Relaxed structures: F-43m LuNiSb(110) on Fm-3m PbSe(110)

1 cell of LuNiSb(110) on 1 of PbSe(110), with [1-10] along [1-10]; the film is strained by −0.9% and −0.9% in the plane and +0.7% along its normal. The learned potential PET-MAD placed the film on the substrate, for up to three pairs of terminations. DFT then relaxed up to 6 Å on each side of the interface, with the rest of the substrate held and the rest of the film rigid, and the same atoms of each slab alone.

The interface (11 Lu, 11 Ni, 11 Pb, 11 Sb and 11 Se atoms), relaxed in r2SCAN+rVV10:
55
Lattice="4.3452 0 0 0 6.145 0 0 0 60.48" pbc="T T F"
Pb 0.002 0.197 7.221
Se 4.342 2.986 7.183
Pb 2.17 3.083 9.127
Se 2.174 6.138 9.151
Pb 0.001 0.026 11.534
Se 0.002 3.039 11.535
Se 2.173 0 13.617
Pb 2.173 3.072 13.617
Pb 0 0 15.789
Se 0 3.072 15.789
Se 2.173 0 17.962
Pb 2.173 3.072 17.962
Pb 0 0 20.134
Se 0 3.072 20.134
Se 2.173 0 22.307
Pb 2.173 3.072 22.307
Pb 4.343 6.137 24.548
Se 4.344 3.045 24.6
Se 2.17 6.081 26.603
Pb 2.172 3.154 26.668
Pb 4.34 0.231 28.928
Se 4.338 3.273 29.187
Lu 2.165 3.068 31.026
Sb 2.165 0.034 31.226
Ni 4.338 4.706 31.22
Ni 2.165 1.647 33.347
Sb 4.337 3.155 33.329
Lu 4.337 0.08 33.392
Lu 2.164 3.151 35.549
Sb 2.164 0.087 35.57
Ni 4.337 4.687 35.56
Lu 4.337 0.075 37.758
Ni 2.164 1.62 37.757
Sb 4.337 3.156 37.757
Sb 2.164 0.083 39.964
Lu 2.164 3.148 39.964
Ni 4.337 4.692 39.964
Lu 4.337 0.075 42.171
Ni 2.164 1.62 42.17
Sb 4.337 3.156 42.17
Sb 2.164 0.083 44.377
Lu 2.164 3.148 44.377
Ni 4.337 4.692 44.377
Lu 4.337 0.075 46.584
Ni 2.164 1.62 46.583
Sb 4.337 3.156 46.583
Sb 2.164 0.088 48.78
Lu 2.163 3.153 48.779
Ni 4.336 4.693 48.785
Lu 4.336 0.081 51.001
Ni 2.163 1.64 50.975
Sb 4.334 3.145 50.989
Ni 4.336 4.74 53.045
Lu 2.161 3.134 53.202
Sb 2.161 0.071 53.284

The strained slab of F-43m LuNiSb(110) alone (11 Lu, 11 Ni and 11 Sb atoms), relaxed in r2SCAN+rVV10:
33
Lattice="4.3452 0 0 0 6.145 0 0 0 35.84" pbc="T T F"
Sb 2.163 0.085 6.794
Lu 2.163 3.157 6.944
Ni 4.335 4.722 7.097
Lu 4.335 0.071 9.092
Ni 2.163 1.664 9.128
Sb 4.335 3.131 9.108
Sb 2.163 0.081 11.308
Lu 2.163 3.152 11.31
Ni 4.335 4.681 11.317
Lu 4.335 0.067 13.509
Ni 2.163 1.612 13.508
Sb 4.336 3.147 13.508
Sb 2.163 0.075 15.715
Lu 2.163 3.139 15.715
Ni 4.336 4.684 15.715
Lu 4.335 0.067 17.922
Ni 2.163 1.612 17.921
Sb 4.336 3.147 17.921
Sb 2.163 0.075 20.128
Lu 2.163 3.139 20.128
Ni 4.336 4.684 20.128
Lu 4.335 0.067 22.335
Ni 2.163 1.612 22.334
Sb 4.336 3.147 22.334
Sb 2.163 0.079 24.531
Lu 2.162 3.145 24.53
Ni 4.335 4.685 24.535
Ni 2.162 1.631 26.726
Sb 4.333 3.136 26.74
Lu 4.335 0.073 26.751
Ni 4.335 4.732 28.796
Sb 2.16 0.063 29.035
Lu 2.16 3.126 28.953
